Relaxed structures from a DFT study of a Si dangling bond (backed by three O) near the interface of SiO2 on Si(001) (model 4)

They can include metastable forms and reference structures, such as a clean host or a free molecule. Learned potentials proposed many of the starting structures, and made any amorphous part.

A periodic cell (H11O218Si330, net moment 1 μB), relaxed in HSE06:
559
Lattice="11.5491 11.5491 0 -11.5491 11.5491 0 0.6552 -0.0234 34.7783" pbc="T T T"
O -3.768 7.347 0.298
Si -1.051 11.555 0.26
Si 10.498 11.555 0.261
O -3.768 18.896 0.297
Si -5.383 11.207 0.38
Si 6.167 11.207 0.38
Si -5.322 7.715 0.582
Si 6.227 7.714 0.582
O -1.609 13.043 0.568
O 9.941 13.043 0.568
Si 1.325 3.947 0.819
Si -10.234 11.54 0.817
Si 1.315 11.54 0.816
Si 1.325 15.496 0.819
O -5.325 12.737 0.929
O 6.224 12.737 0.929
Si -1.063 4.196 0.956
Si -1.063 15.745 0.956
O -5.981 6.339 1.124
O 5.568 6.339 1.124
Si -0.904 7.706 1.115
Si 1.485 7.694 1.1
Si 1.485 19.243 1.1
Si -0.904 19.255 1.115
O -1.843 10.74 1.413
O 9.707 10.74 1.413
O -5.636 15.315 1.709
O 5.913 15.315 1.708
Si 1.871 1.948 2.042
Si -1.719 2.263 2.044
Si -5.548 9.548 2.047
Si 6.002 9.548 2.047
Si 1.871 13.497 2.042
Si -1.719 13.811 2.044
Si -9.61 9.692 2.204
Si 1.939 9.692 2.203
Si -5.576 13.74 2.199
Si 5.973 13.74 2.199
Si 1.989 5.716 2.253
Si -5.693 16.839 2.33
Si 5.856 16.839 2.33
Si 1.989 17.266 2.253
Si -1.601 5.901 2.384
Si -1.667 9.449 2.405
Si -1.601 17.45 2.384
Si -1.667 20.998 2.405
Si -7.543 9.595 3.378
Si 4.006 9.595 3.377
Si -7.641 13.43 3.357
Si 3.908 13.429 3.356
Si -3.669 5.718 3.514
Si -3.708 9.512 3.543
Si 7.841 9.512 3.543
Si -3.621 13.494 3.469
Si 7.928 13.494 3.469
Si -3.669 17.267 3.515
Si 0.092 1.922 3.556
Si 3.925 5.628 3.6
Si 0.092 13.471 3.556
Si 3.925 17.178 3.6
Si 0.219 5.747 3.785
Si 0.2 9.632 3.77
Si 0.219 17.296 3.785
Si 0.2 21.181 3.771
Si -7.571 7.666 4.811
Si 3.978 7.666 4.811
Si -7.55 11.518 4.774
Si -3.659 11.522 4.811
Si 3.998 11.518 4.774
Si 7.891 11.522 4.811
Si -3.643 3.811 4.905
Si -3.737 7.617 4.913
Si -7.626 15.252 4.903
Si 3.923 15.252 4.903
Si -3.643 15.36 4.905
Si -3.737 19.166 4.913
Si 0.146 3.775 5.007
Si -11.392 11.596 4.991
Si 0.157 11.596 4.991
Si 0.146 15.324 5.007
Si 0.195 7.686 5.066
Si 0.195 19.235 5.066
Si -5.674 7.653 6.224
Si 5.875 7.654 6.224
Si -5.616 11.54 6.157
Si 5.933 11.54 6.157
Si -5.635 15.334 6.194
Si 5.914 15.334 6.193
Si -1.782 3.805 6.323
Si 2.074 3.754 6.331
Si -1.805 7.655 6.283
Si 2.148 7.678 6.319
Si -9.418 11.535 6.257
Si -1.799 11.527 6.275
Si 2.131 11.535 6.257
Si 9.75 11.527 6.275
Si 2.074 15.303 6.331
Si -1.782 15.354 6.323
Si -1.805 19.204 6.284
Si 2.148 19.227 6.32
Si -5.637 9.607 7.549
Si 5.912 9.607 7.549
Si -1.782 5.741 7.641
Si 2.109 5.72 7.633
Si -9.436 9.616 7.643
Si -1.793 9.587 7.616
Si 2.113 9.616 7.643
Si -5.616 13.433 7.58
Si 5.933 13.433 7.58
Si -5.654 17.264 7.566
Si -1.782 17.29 7.641
Si 2.109 17.269 7.633
Si 5.896 17.264 7.566
Si -1.793 21.136 7.616
Si -9.444 13.409 7.682
Si -1.795 13.429 7.656
Si 2.106 13.409 7.682
Si 9.754 13.429 7.656
Si -3.731 5.736 8.941
Si -3.729 9.582 8.94
Si 7.82 9.582 8.941
Si -3.731 17.285 8.941
Si 0.147 1.868 8.992
Si 0.161 5.733 8.964
Si 4.023 5.716 8.986
Si -7.51 9.61 8.991
Si 0.147 9.579 8.962
Si 4.039 9.61 8.991
Si -7.506 13.448 8.995
Si -3.722 13.44 8.986
Si 0.147 13.417 8.992
Si 4.043 13.448 8.995
Si 7.827 13.44 8.986
Si 0.161 17.282 8.964
Si 4.023 17.265 8.986
Si 0.147 21.129 8.963
Si 0.152 3.814 10.331
Si 0.16 7.645 10.323
Si 4.03 7.65 10.326
Si -3.719 7.652 10.303
Si 7.83 7.652 10.304
Si -3.724 11.493 10.303
Si 0.125 11.495 10.333
Si 7.825 11.493 10.303
Si 11.674 11.495 10.333
Si -3.713 15.387 10.322
Si 0.152 15.364 10.331
Si 7.837 15.387 10.322
Si 0.16 19.194 10.323
Si 4.03 19.199 10.327
Si -7.515 11.536 10.351
Si 4.034 11.536 10.351
Si -7.516 15.366 10.37
Si 4.033 15.366 10.37
Si -9.48 11.497 11.649
Si 2.069 11.497 11.649
Si -1.788 3.848 11.678
Si 2.077 3.81 11.688
Si -5.606 7.639 11.706
Si -1.786 7.648 11.656
Si 2.093 7.625 11.671
Si 5.943 7.639 11.706
Si -5.594 11.528 11.709
Si -1.819 11.513 11.668
Si 5.955 11.528 11.709
Si 9.73 11.514 11.669
Si -5.589 15.39 11.729
Si -1.788 15.397 11.678
Si 2.077 15.36 11.687
Si 5.96 15.389 11.729
Si -1.786 19.197 11.656
Si 2.093 19.174 11.671
Si 2.042 1.865 13.001
Si -5.632 9.581 13.021
Si -1.786 9.575 12.995
Si 2.094 9.563 12.984
Si 5.917 9.581 13.021
Si 9.763 9.575 12.995
Si 2.042 13.415 13
Si -1.855 13.463 13.004
Si 9.694 13.463 13.005
Si 2.093 21.112 12.985
Si 2.093 5.718 13.078
Si 5.972 5.742 13.129
Si -1.777 5.759 13.076
Si -5.535 13.462 13.062
Si 6.015 13.461 13.063
Si -1.777 17.308 13.077
Si 2.093 17.267 13.079
Si 5.971 17.291 13.128
Si 0.061 1.891 14.309
Si -3.706 9.613 14.341
Si 0.167 9.595 14.305
Si 7.844 9.613 14.342
Si -7.524 13.354 14.256
Si 0.062 13.441 14.307
Si 4.025 13.354 14.256
Si 0.166 21.144 14.306
Si 0.151 5.771 14.434
Si -7.559 9.504 14.366
Si 3.99 9.504 14.366
Si 0.15 17.321 14.435
Si 4.022 5.691 14.456
Si -3.653 5.778 14.529
Si -3.659 13.549 14.541
Si 7.891 13.548 14.543
Si 4.022 17.239 14.456
Si -3.652 17.328 14.53
Si -7.5 11.454 15.636
Si 0.141 11.519 15.64
Si 4.05 11.454 15.637
Si 11.689 11.518 15.643
Si 0.05 3.783 15.702
Si -3.625 11.506 15.713
Si 7.927 11.505 15.714
Si -7.578 15.202 15.657
Si 3.972 15.202 15.657
Si 0.05 15.332 15.702
Si 3.982 7.626 15.804
Si -3.719 7.778 15.788
Si 0.155 7.752 15.752
Si 7.832 7.779 15.79
Si 3.982 19.175 15.803
Si 0.153 19.302 15.754
Si -3.552 3.939 16.053
Si -3.552 15.488 16.052
Si 2.009 3.363 16.828
Si 2.01 14.912 16.828
Si -9.447 11.837 16.857
Si 2.102 11.837 16.857
Si -5.567 11.592 16.978
Si 5.984 11.592 16.978
Si -5.636 7.609 17.146
Si 5.914 7.609 17.146
Si -1.774 8.144 17.051
Si -1.712 11.257 17.054
Si 9.838 11.255 17.06
Si -1.774 19.695 17.057
Si 2.041 7.712 17.151
O -4.774 15.553 17.176
O 6.774 15.553 17.177
Si 2.041 19.261 17.151
O 2.038 1.83 17.402
Si -1.596 3.959 17.396
O 2.038 13.379 17.402
Si -6.118 14.657 17.395
Si 5.431 14.656 17.395
Si -1.596 15.506 17.395
O -5.601 13.13 17.484
O 5.949 13.13 17.483
O -1.714 9.7 17.585
O 9.836 9.7 17.594
H -5.588 6.269 17.782
H 5.961 6.27 17.782
O 1.979 4.337 18.119
O 1.98 15.886 18.118
O -9.402 10.892 18.164
O 2.144 10.891 18.164
O -5.48 10.644 18.311
O 6.07 10.644 18.311
O -1.647 12.263 18.343
O 9.902 12.266 18.345
O -1.803 7.196 18.376
O -1.805 18.743 18.379
Si 1.852 5.879 18.566
Si 1.852 17.427 18.566
Si -5.96 9.184 18.843
Si 5.589 9.185 18.843
Si 2.438 9.425 18.769
O -6.91 14.845 18.799
O 4.638 14.842 18.8
Si 2.438 20.973 18.768
Si -1.2 5.791 18.934
Si -1.2 17.338 18.934
Si -1.708 2.218 18.978
Si -1.708 13.765 18.978
O -7.547 9.262 19.14
O 4.002 9.264 19.14
O 0.383 5.998 19.244
O 0.383 17.545 19.244
O 3.105 6.103 19.546
O 3.105 17.652 19.546
O -3.111 13.918 19.779
O 8.437 13.922 19.778
O -0.517 2.469 20.065
O -0.516 14.014 20.064
O 1.645 9.458 20.182
O 1.644 21.008 20.181
O -5.234 8.817 20.253
O 6.315 8.818 20.253
H -1.395 9.625 20.316
Si -6.968 14.353 20.344
Si 4.58 14.351 20.346
O -1.902 5.545 20.373
O -1.902 17.09 20.373
O 5.413 6.384 20.692
O -5.517 13.799 20.733
O 6.032 13.8 20.736
O 5.413 17.931 20.692
Si 3.954 5.721 20.848
O -10.639 11.999 20.78
O 0.91 11.997 20.783
O -7.938 13.14 20.812
O 3.611 13.138 20.814
Si 3.953 17.269 20.848
O 4.134 4.141 21.131
Si -3.992 13.97 21.126
Si 7.557 13.972 21.126
O 4.132 15.689 21.131
Si -5.231 7.576 21.299
Si 6.319 7.577 21.298
Si 0.149 1.751 21.352
Si -10.159 10.557 21.351
Si 1.389 10.553 21.355
Si 0.147 13.297 21.354
O -3.729 7.065 21.493
O -3.728 18.614 21.49
Si -2.259 6.439 21.681
Si -1.195 9.255 21.719
Si -2.261 17.984 21.68
Si -1.19 20.802 21.709
O -1.198 7.636 21.883
O -3.85 15.374 21.922
O 7.7 15.376 21.922
O -1.192 19.178 21.888
O 3.104 6.341 22.054
O 3.103 17.889 22.054
O 1.002 2.823 22.231
O -8.803 10.943 22.153
O 2.745 10.941 22.157
O -3.54 12.826 22.179
O 8.013 12.827 22.177
O 0.999 14.37 22.233
O 0.223 9.869 22.255
Si -7.921 12.319 22.251
Si 3.627 12.318 22.254
O 0.229 21.422 22.265
O -0.953 12.686 22.351
O 10.6 12.689 22.352
O -2.441 9.865 22.566
O 9.105 9.858 22.558
H -6.56 11.936 22.619
H 4.987 11.934 22.622
O -5.857 7.974 22.733
O 5.695 7.974 22.733
O -2.226 5.491 23.003
O -2.229 17.038 23.004
Si -2.279 12.941 23.202
Si 9.272 12.943 23.2
Si -3.113 4.175 23.32
Si -3.115 15.722 23.32
O -8.513 13.317 23.398
O 3.035 13.316 23.399
Si 1.918 2.921 23.585
Si 2.849 5.979 23.592
Si 1.916 14.469 23.586
Si 2.848 17.527 23.592
O -2.239 2.9 23.801
O 2.564 4.397 23.765
O -2.24 14.448 23.801
O 2.562 15.945 23.765
O 1.558 6.853 24.038
O 1.558 18.402 24.038
Si -2.79 10.26 24.087
Si 8.758 10.259 24.081
Si -6.155 7.543 24.258
Si 5.396 7.543 24.258
O -2.385 11.814 24.343
O 9.166 11.813 24.338
O 4.2 6.456 24.373
O -4.369 10.142 24.362
O 7.181 10.143 24.361
O 4.199 18.004 24.373
O -4.194 16.002 24.489
O 7.359 16.004 24.49
O 1.06 2.642 24.94
O -4.804 6.932 24.928
O 6.746 6.931 24.928
O 1.059 14.191 24.941
O -1.97 9.25 25.025
O 9.582 9.251 25.018
O -6.501 8.867 25.125
O 5.05 8.867 25.124
Si 0.927 7.065 25.499
Si 0.927 18.613 25.499
Si -4.302 5.576 25.636
Si -5.42 9.995 25.574
Si 6.13 9.996 25.574
Si -4.303 17.123 25.636
O -0.372 6.114 25.724
O -0.372 17.663 25.723
O 0.437 8.582 25.826
O 0.437 20.131 25.825
O -6.22 11.362 25.862
O 5.33 11.363 25.861
O -6.327 13.955 25.907
O 5.222 13.955 25.906
H -6.082 14.831 26.216
H 5.466 14.832 26.216
Si -1.052 9.046 26.326
Si -1.053 20.595 26.321
O -2.891 5.7 26.389
O -2.891 17.246 26.387
Si 0.936 2.302 26.511
O 2.115 6.565 26.475
Si 0.934 13.852 26.512
O 2.115 18.114 26.475
O -0.281 1.278 26.767
Si -6.041 12.66 26.811
Si 5.508 12.661 26.81
O -0.282 12.827 26.769
O -5.402 16.68 26.756
O 6.148 16.68 26.756
Si -1.482 6.255 26.904
O -4.566 9.536 26.889
O 6.984 9.536 26.888
Si -1.483 17.805 26.902
O -9.27 13.124 27.017
O 2.278 13.125 27.019
O -1.628 7.834 27.241
O -1.118 10.391 27.172
O 10.429 10.392 27.168
O -1.632 19.384 27.235
O 0.708 3.612 27.429
O -4.541 12.621 27.401
O 7.009 12.621 27.4
O 0.706 15.162 27.429
O -8.849 10.684 27.935
O 2.7 10.685 27.935
Si -0.886 11.812 27.866
Si 10.663 11.811 27.863
Si 2.605 6.583 28.001
Si 2.604 18.132 28.002
Si 5.729 5.914 28.123
O 4.136 6.102 28.125
O -7.023 12.572 28.114
O 4.526 12.573 28.113
Si 5.728 17.463 28.124
O 4.136 17.651 28.125
O -0.966 5.454 28.209
O -4.994 7.298 28.242
O 6.555 7.298 28.241
Si -8.605 12.271 28.201
Si 2.944 12.272 28.201
O -0.967 17.006 28.209
Si -5.11 8.913 28.278
Si 6.439 8.913 28.277
O -6.68 9.246 28.253
O 4.87 9.247 28.253
O 2.473 8.104 28.502
O -2.203 12.503 28.461
O 9.346 12.504 28.459
O 2.473 19.653 28.503
Si 0.37 4.633 28.632
Si 0.369 16.183 28.632
Si -8.197 9.429 28.706
Si 3.352 9.429 28.706
Si -3.724 12.894 28.753
Si 7.826 12.895 28.752
O 1.636 5.623 28.856
O 1.636 17.172 28.857
O 0.083 11.492 29.109
O 11.631 11.49 29.107
O -3.91 14.453 29.142
O 7.639 14.453 29.142
O -5.372 16.614 29.402
O 6.176 16.613 29.402
O -4.325 9.519 29.551
O 7.225 9.518 29.551
O -9.235 12.643 29.663
O 2.316 12.643 29.664
O 0.111 3.912 30.041
O -4.269 12.064 30.018
O 7.282 12.064 30.017
O 0.108 15.462 30.041
Si -4.813 15.312 30.157
Si 6.736 15.311 30.157
Si 0.956 0.473 30.344
O -8.137 9.727 30.272
O 3.413 9.726 30.272
Si 0.958 12.023 30.346
Si -4.239 10.625 30.742
Si 7.31 10.625 30.741
O -6.104 14.521 30.742
O 5.445 14.52 30.742
H -4.459 6.868 30.798
H 7.089 6.868 30.798
O 0.084 1.564 31.144
O 0.086 13.114 31.145
O -10.233 10.809 31.359
O 1.318 10.809 31.36
O -3.898 15.799 31.4
O 7.651 15.798 31.4
Si 0.128 3.146 31.457
O -4.673 7.48 31.503
O 6.876 7.48 31.503
Si 0.128 14.696 31.458
Si -9.016 9.774 31.605
Si 2.534 9.773 31.605
O -2.884 10.563 31.64
O 8.665 10.563 31.64
O -5.522 10.536 31.715
O 6.027 10.537 31.714
O 2.012 8.299 32.041
O 2.012 19.848 32.041
O 1.461 3.338 32.327
O 4.357 7.122 32.285
Si -6.535 14.17 32.268
Si 5.014 14.17 32.268
O 1.46 14.889 32.327
O 4.358 18.671 32.285
O -1.086 3.659 32.381
O -7.018 12.649 32.354
O 4.531 12.648 32.355
O -1.087 15.208 32.382
Si -5.637 7.017 32.705
Si 5.911 7.017 32.705
O -7.968 10.265 32.726
O 3.582 10.263 32.726
Si -6.611 11.132 32.742
Si 4.939 11.132 32.742
O 3.915 3.653 32.822
O 2.213 5.736 32.843
O 3.915 15.202 32.822
O 2.213 17.285 32.844
Si 2.867 7.208 32.895
Si 2.868 18.758 32.896
Si -4.357 15.767 32.965
Si 7.192 15.767 32.965
Si -2.336 10.313 33.147
Si 9.213 10.313 33.146
O -2 8.734 33.203
O -5.223 14.42 33.192
O 6.325 14.42 33.192
O -5.293 17.061 33.186
O 6.256 17.061 33.186
O -1.999 20.283 33.202
Si 2.458 4.18 33.263
O -1.473 6.125 33.312
Si 2.459 15.729 33.263
O -1.473 17.674 33.313
O -0.954 11.082 33.566
O 10.595 11.082 33.566
Si -1.525 4.525 33.684
Si -1.525 16.074 33.684
O -3.093 4.18 33.944
O -5.387 8.032 33.944
O 6.162 8.032 33.944
O -3.093 15.73 33.944
Si -1.758 7.476 34.181
O -3.462 10.802 34.211
O 8.088 10.802 34.211
Si -1.758 19.025 34.181
O -6.066 11.096 34.252
O 5.484 11.095 34.252
H -8.804 11.558 34.347
H 2.745 11.56 34.346
O 2.901 7.692 34.428
O 2.901 19.243 34.428
